Relaxed structures: F-43m ZnTe(110) on F-43m CdS(110)

1 cell of ZnTe(110) on 1 of CdS(110), with [1-10] along [1-10]; the film is strained by −3.7% and −3.7% in the plane and +2.9% along its normal. The learned potential PET-MAD placed the film on the substrate, for up to three pairs of terminations. DFT then relaxed up to 6 Å on each side of the interface, with the rest of the substrate held and the rest of the film rigid, and the same atoms of each slab alone.

The strained slab of F-43m ZnTe(110) alone (9 Te and 9 Zn atoms), relaxed in r2SCAN+rVV10:
18
Lattice="4.1451 0 0 0 5.862 0 0 0 32" pbc="T T F"
Te 4.143 4.385 6.907
Zn 2.069 3.141 7.693
Zn 0.006 5.552 9.253
Te 2.078 1.255 9.422
Te 0.007 4.215 11.547
Zn 2.081 2.669 11.617
Te 2.083 1.255 13.79
Zn 0.01 5.579 13.789
Zn 2.083 2.648 16.003
Te 0.01 4.186 16.004
Te 2.083 1.255 18.218
Zn 0.01 5.579 18.218
Zn 2.081 2.666 20.387
Te 0.008 4.212 20.458
Te 2.078 1.251 22.581
Zn 0.006 5.549 22.749
Zn 2.069 3.133 24.311
Te 4.143 4.375 25.093
